Relaxed crystal structures

LiSnTe2 (C2/c), relaxed in r2SCAN+rVV10:
{"group": "C2/c", "cell": {"a": 8.49, "b": 17.008, "c": 7.379, "beta": 125.03}, "sites": [["Li", "4e", 0, 0.0735, 0.25], ["Li", "4e", 0, 0.7993, 0.25], ["Sn", "4e", 0, 0.3156, 0.25], ["Sn", "4e", 0, 0.5586, 0.25], ["Te", "8f", 0.2395, 0.0624, 0.7453], ["Te", "8f", 0.2469, 0.1862, 0.2455]]}

KSnTe2 (I4/mcm), relaxed in r2SCAN+rVV10:
{"group": "I4/mcm", "cell": {"a": 8.557, "c": 7.46}, "sites": [["K", "4a", 0, 0, 0.25], ["Sn", "4b", 0, 0.5, 0.25], ["Te", "8h", 0.1873, 0.6873, 0]]}

Y2SnTe (I41/amd), relaxed in r2SCAN+rVV10:
{"group": "I4_1/amd", "origin": 2, "cell": {"a": 6.178, "c": 12.425}, "sites": [["Y", "8e", 0, 0.25, 0.1199], ["Sn", "4a", 0, 0.75, 0.125], ["Te", "4b", 0, 0.25, 0.375]]}
